Relaxed crystal structures

TaNb4Se2S2 (C2/m), relaxed in r2SCAN:
{"group": "C2/m", "cell": {"a": 13.739, "b": 3.383, "c": 9.54, "beta": 133}, "sites": [["Ta", "2a", 0, 0, 0], ["Nb", "4i", 0.3052, 0, 0.6811], ["Nb", "4i", 0.3732, 0, 0.0757], ["Se", "4i", 0.0569, 0, 0.3505], ["S", "4i", 0.2635, 0, 0.2009]]}

Nb4MoSe2S2 (C2/m), relaxed in r2SCAN:
{"group": "C2/m", "cell": {"a": 13.395, "b": 3.356, "c": 9.717, "beta": 133.32}, "sites": [["Mo", "2a", 0, 0, 0], ["Nb", "4i", 0.3082, 0, 0.684], ["Nb", "4i", 0.3759, 0, 0.078], ["Se", "4i", 0.0571, 0, 0.36], ["S", "4i", 0.2604, 0, 0.1983]]}

TiNb4Se2S2 (C2/m), relaxed in r2SCAN:
{"group": "C2/m", "cell": {"a": 13.602, "b": 3.388, "c": 9.502, "beta": 132.97}, "sites": [["Ti", "2a", 0, 0, 0], ["Nb", "4i", 0.3062, 0, 0.6784], ["Nb", "4i", 0.3698, 0, 0.0699], ["Se", "4i", 0.0557, 0, 0.3466], ["S", "4i", 0.2603, 0, 0.1988]]}

TlNb6Se8 (P-3), relaxed in r2SCAN:
{"group": "P-3", "cell": {"a": 10.171, "c": 3.486}, "sites": [["Tl", "1a", 0, 0, 0], ["Nb", "6g", 0.1043, 0.4873, 0.2486], ["Se", "2d", "1/3", "2/3", 0.7493], ["Se", "6g", 0.0601, 0.7185, 0.253]]}

Nb2Te2Se (P21/m), relaxed in r2SCAN:
{"group": "P2_1/m", "cell": {"a": 7.982, "b": 3.496, "c": 10.866, "beta": 115.82}, "sites": [["Nb", "2e", 0.1268, 0.25, 0.1216], ["Nb", "2e", 0.3412, 0.25, 0.4611], ["Te", "2e", 0.7453, 0.25, 0.0179], ["Se", "2e", 0.9063, 0.25, 0.6993], ["Te", "2e", 0.5503, 0.25, 0.3151]]}
